Relaxed structures: Rb2AgAuH6

In Rb2AgAuH6, every Ag atom was replaced by Li, Na, In or Tl. Each began in the structure of Rb2AgAuH6, and the atoms and the lattice relaxed within its symmetry.

Rb2AgAuH6 (I4/mmm), relaxed in PBEsol (VASP):
{"group": "I4/mmm", "cell": {"a": 5.813, "c": 8.934}, "sites": [["Ag", "2a", 0, 0, 0], ["Au", "2b", 0, 0, 0.5], ["H", "4e", 0, 0, 0.1907], ["H", "8h", 0.2026, 0.2026, 0.5], ["Rb", "4d", 0, 0.5, 0.25]]}

Rb2AgAuH6 (I4/mmm), relaxed in r2SCAN (GPAW):
{"group": "I4/mmm", "cell": {"a": 5.942, "c": 9.11}, "sites": [["Ag", "2a", 0, 0, 0], ["Au", "2b", 0, 0, 0.5], ["H", "4e", 0, 0, 0.1866], ["H", "8h", 0.1972, 0.1972, 0.5], ["Rb", "4d", 0, 0.5, 0.25]]}

Rb2AgAuH6 (I4/mmm), relaxed in TPSSh (VASP):
{"group": "I4/mmm", "cell": {"a": 6.003, "c": 9.201}, "sites": [["Ag", "2a", 0, 0, 0], ["Au", "2b", 0, 0, 0.5], ["H", "4e", 0, 0, 0.1872], ["H", "8h", 0.1951, 0.1951, 0.5], ["Rb", "4d", 0, 0.5, 0.25]]}

Rb2AgAuH6 (I4/mmm), relaxed in WC (SIESTA):
{"group": "I4/mmm", "cell": {"a": 5.832, "c": 8.918}, "sites": [["Ag", "2a", 0, 0, 0], ["Au", "2b", 0, 0, 0.5], ["H", "4e", 0, 0, 0.1919], ["H", "8h", 0.2022, 0.2022, 0.5], ["Rb", "4d", 0, 0.5, 0.25]]}

Rb2LiAuH6 (I4/mmm), relaxed in r2SCAN (GPAW):
{"group": "I4/mmm", "cell": {"a": 5.681, "c": 9.911}, "sites": [["Au", "2b", 0, 0, 0.5], ["H", "4e", 0, 0, 0.18], ["H", "8h", 0.2047, 0.2047, 0.5], ["Li", "2a", 0, 0, 0], ["Rb", "4d", 0, 0.5, 0.25]]}

Rb2NaAuH6 (I4/mmm), relaxed in r2SCAN (GPAW):
{"group": "I4/mmm", "cell": {"a": 5.756, "c": 10.496}, "sites": [["Au", "2b", 0, 0, 0.5], ["H", "4e", 0, 0, 0.2025], ["H", "8h", 0.2014, 0.2014, 0.5], ["Na", "2a", 0, 0, 0], ["Rb", "4d", 0, 0.5, 0.25]]}

Rb2NaAuH6 (I4/mmm), relaxed in TPSSh (VASP):
{"group": "I4/mmm", "cell": {"a": 5.789, "c": 10.774}, "sites": [["Au", "2b", 0, 0, 0.5], ["H", "4e", 0, 0, 0.198], ["H", "8h", 0.2002, 0.2002, 0.5], ["Na", "2a", 0, 0, 0], ["Rb", "4d", 0, 0.5, 0.25]]}

Rb2InAuH6 (I4/mmm), unstable to distortion according to a learned potential, relaxed in r2SCAN (GPAW):
{"group": "I4/mmm", "cell": {"a": 5.605, "c": 9.456}, "sites": [["Au", "2b", 0, 0, 0.5], ["H", "4e", 0, 0, 0.2048], ["H", "8h", 0.2299, 0.2299, 0.5], ["In", "2a", 0, 0, 0], ["Rb", "4d", 0, 0.5, 0.25]]}

Rb2TlAuH6 (Fm-3m), unstable to distortion according to a learned potential, relaxed in r2SCAN (GPAW):
{"group": "Fm-3m", "cell": {"a": 8.513}, "sites": [["Au", "4b", 0, 0, 0.5], ["H", "24e", 0, 0, 0.292], ["Rb", "8c", 0.25, 0.25, 0.25], ["Tl", "4a", 0, 0, 0]]}

Rb2TlAuH6 (Fm-3m), unstable to distortion according to a learned potential, relaxed in WC (SIESTA):
{"group": "Fm-3m", "cell": {"a": 8.45}, "sites": [["Au", "4b", 0, 0, 0.5], ["H", "24e", 0, 0, 0.2903], ["Rb", "8c", 0.25, 0.25, 0.25], ["Tl", "4a", 0, 0, 0]]}
